Relaxed surfaces of KP4Ga3Sn (P3m1)

Miller indices refer to the conventional cell with roughly a = 3.9 Å, c = 15.8 Å. A slab's termination, or an adsorbate's site, needn't be the most stable one. Unless it was free, the lattice is the bulk crystal's, which may come from another functional.

A (0001) slab (6 Ga, 2 K, 8 P and 2 Sn atoms), relaxed in r2SCAN+rVV10 with the first 8 atoms held:
18
Lattice="3.8742 0 0 0 6.7103 0 0 0 31.3089" pbc="T T F"
P 1.937 1.118 13.243
P 0 4.474 13.243
Ga 0 0 13.975
Ga 1.937 3.355 13.975
P 0 0 16.373
P 1.937 3.355 16.373
Ga 0 2.237 17.119
Ga 1.937 5.592 17.119
K 0 6.657 7.976
P 0 2.248 9.997
P 1.937 5.581 10.073
Ga 1.937 1.148 10.844
Ga 0 4.446 10.838
Sn 0 2.209 19.8
Sn 1.937 5.618 19.8
P 0 4.479 21.008
P 1.937 1.109 21.068
K 1.937 3.401 23.19

A (11-20) slab (18 Ga, 6 K, 24 P and 6 Sn atoms), relaxed in r2SCAN+rVV10:
54
Lattice="6.7103 0 0 0 15.7489 0 0 0 25.2455" pbc="T T F"
K 6.555 0.39 7.144
P 4.385 5.63 7.638
P 6.573 8.676 7.597
P 4.665 13.239 7.564
P 2.238 2.391 7.705
Sn 2.582 12.011 7.876
Ga 1.898 9.431 8.242
Ga 4.175 3.4 8.306
Ga 6.429 6.44 8.295
K 3.389 15.708 9.475
Sn 5.611 12.088 9.59
P 1.168 13.27 9.599
P 5.655 2.27 9.698
Ga 1.191 3.07 9.686
Ga 3.399 6.235 9.69
Ga 5.65 9.438 9.667
P 1.175 5.475 9.789
P 3.408 8.636 9.793
P 4.514 5.483 11.633
P 0.015 8.643 11.632
Sn 2.262 12.103 11.643
P 4.514 13.284 11.616
K 0.057 15.716 11.588
P 2.294 2.262 11.651
Ga 4.523 3.067 11.677
Ga 0.032 6.243 11.709
Ga 2.24 9.431 11.71
Ga 3.387 6.243 13.536
Ga 5.595 9.431 13.535
P 5.65 2.262 13.594
Ga 1.167 3.067 13.569
P 1.159 5.483 13.613
P 3.371 8.643 13.613
Sn 5.617 12.103 13.603
P 1.159 13.284 13.629
K 3.412 15.716 13.658
P 2.3 2.27 15.547
P 4.53 5.475 15.456
P 0.053 8.636 15.453
Ga 4.546 3.07 15.56
Ga 0.044 6.235 15.555
Ga 2.295 9.438 15.579
P 4.523 13.27 15.647
Sn 2.256 12.088 15.655
K 0.034 15.708 15.77
Ga 0.82 3.4 16.939
Ga 3.074 6.44 16.951
Ga 5.253 9.431 17.003
Sn 5.937 12.011 17.37
P 5.594 2.391 17.54
P 1.029 5.63 17.608
P 3.218 8.676 17.649
P 1.31 13.239 17.681
K 3.2 0.39 18.101

A (11-20) slab (18 Ga, 6 K, 24 P and 6 Sn atoms), relaxed in r2SCAN+rVV10:
54
Lattice="6.7103 0 0 0 15.7489 0 0 0 25.2455" pbc="T T F"
K 6.595 0.311 7.17
P 4.391 5.633 7.634
P 6.584 8.683 7.601
P 4.648 13.258 7.58
P 2.246 2.395 7.723
Sn 2.55 12.033 7.857
Ga 4.188 3.412 8.312
Ga 6.435 6.45 8.29
Ga 1.908 9.448 8.253
K 3.39 15.705 9.492
Sn 5.597 12.091 9.589
P 1.153 13.281 9.601
P 5.656 2.265 9.7
Ga 1.186 3.078 9.702
Ga 3.403 6.236 9.692
Ga 5.651 9.441 9.666
P 1.175 5.478 9.788
P 3.416 8.625 9.793
P 4.515 5.479 11.635
P 0.016 8.645 11.633
Sn 2.25 12.101 11.633
P 4.506 13.279 11.622
K 0.05 15.705 11.592
P 2.294 2.253 11.655
Ga 4.521 3.068 11.679
Ga 0.031 6.247 11.71
Ga 2.244 9.427 11.705
Ga 3.386 6.247 13.536
Ga 5.6 9.427 13.541
P 5.649 2.253 13.59
Ga 1.166 3.068 13.567
P 1.16 5.479 13.61
P 3.372 8.645 13.613
Sn 5.605 12.101 13.612
P 1.151 13.279 13.623
K 3.405 15.705 13.653
P 2.3 2.265 15.546
Ga 4.541 3.078 15.544
P 4.53 5.478 15.458
P 0.061 8.625 15.453
Ga 0.047 6.236 15.554
Ga 2.296 9.441 15.58
P 4.508 13.281 15.645
Sn 2.242 12.091 15.657
K 0.034 15.705 15.753
Ga 0.833 3.412 16.934
Ga 3.08 6.45 16.955
Ga 5.263 9.448 16.993
Sn 5.906 12.033 17.388
P 5.601 2.395 17.523
P 1.036 5.633 17.611
P 3.229 8.683 17.644
P 1.293 13.258 17.666
K 3.24 0.311 18.076

A (0001) slab (3 Ga, 1 K, 4 P and 1 Sn atoms), relaxed in r2SCAN+rVV10 with the first 3 atoms held:
9
Lattice="3.8742 0 0 -1.9371 3.3552 0 0 0 28.8071" pbc="T T F"
P 1.937 1.118 13.243
Ga 0 0 13.975
P 0 0 16.373
K 0 0 7.875
P 0 2.237 10.038
Ga 1.937 1.118 10.886
Ga 0 2.237 17.144
Sn 0 2.237 19.8
P 1.937 1.118 20.951

A (11-23) slab (18 Ga, 6 K, 24 P and 6 Sn atoms), relaxed in r2SCAN+rVV10 with the first 23 atoms held:
54
Lattice="6.7103 0 0 3.3552 16.7869 0 0 0 27.0961" pbc="T T F"
P 2.237 0.851 11.415
P 4.474 12.496 11.582
Ga 4.474 1.612 11.695
P 3.355 7.459 11.788
Ga 5.592 8.16 12.047
K 6.71 14.844 12.448
P 4.474 3.852 12.522
Ga 6.71 4.539 12.776
Sn 5.592 10.668 12.973
P 5.592 0.18 13.232
P 7.829 11.826 13.4
Ga 1.118 0.941 13.513
P 6.71 6.789 13.606
Ga 2.237 7.489 13.864
P 1.118 3.181 14.339
K 3.355 14.173 14.266
Ga 3.355 3.869 14.593
Sn 2.237 9.998 14.79
P 5.592 16.296 15.049
P 4.474 11.155 15.217
Ga 4.474 0.27 15.33
P 3.355 6.118 15.423
Ga 5.592 6.818 15.681
P 2.249 2.311 7.811
K 6.874 16.222 8.322
Ga 4.196 3.083 8.686
P 4.352 5.41 8.787
Sn 5.644 11.789 9.273
P 5.621 1.509 9.602
P 7.76 13.165 9.593
Ga 6.383 5.998 9.66
Ga 1.139 2.289 9.857
P 6.564 8.363 9.881
K 3.337 15.435 10.477
P 1.131 4.542 10.711
Ga 1.916 8.918 10.71
Ga 3.371 5.243 10.938
Sn 8.903 11.54 11.072
P 4.488 2.51 16.144
K 6.745 13.458 16.153
Ga 6.706 3.233 16.459
Sn 5.644 9.289 16.608
Ga 0.807 0.082 16.794
P 8.948 15.638 16.932
P 7.895 10.413 17.087
P 6.624 5.479 17.265
Ga 2.123 6.188 17.502
Ga 3.053 3.003 17.889
P 1.014 1.949 18.17
K 3.233 12.655 18.197
Ga 4.905 6.286 18.654
Sn 2.079 8.582 18.733
P 4.678 8.65 18.881
P 3.148 4.914 19.221

A (01-13) slab (12 Ga, 4 K, 16 P and 4 Sn atoms), relaxed in r2SCAN+rVV10 with the first 12 atoms held:
36
Lattice="3.8742 0 0 -1.9371 18.6907 0 0 0 26.6358" pbc="T T F"
P 1.937 17.849 11.289
P 1.937 12.723 11.91
Ga 0 13.954 12.451
P 0 9.483 12.654
Ga 1.937 10.702 13.202
P 1.937 6.185 13.434
K 0 3.675 13.711
Sn 1.937 18.014 13.838
Ga 0 7.47 13.94
P 1.937 0.965 14.116
P 0 14.529 14.737
Ga 1.937 15.76 15.278
K 1.937 18.538 7.583
P 1.94 2.419 7.769
Sn 1.934 14.143 7.93
P -0.003 15.756 8.509
Ga 0.002 3.379 8.587
P 0 10.87 8.884
P 1.937 7.715 9.641
Ga 1.937 11.715 9.764
Ga 0.001 8.85 10.286
P 0 4.46 10.648
K 1.937 1.825 10.94
Ga 1.938 5.819 11.006
Sn 0 16.191 10.99
P 1.938 11.368 15.506
Ga 0.001 12.552 16.081
Ga 1.937 9.209 16.284
P 0 7.981 16.39
Sn 1.938 1.52 16.638
K 1.937 5.48 16.798
P 0 2.917 17.218
Ga 0.001 17.716 17.515
P 1.938 16.397 17.636
Ga 1.938 14.16 18.317
P 0.001 12.93 18.455
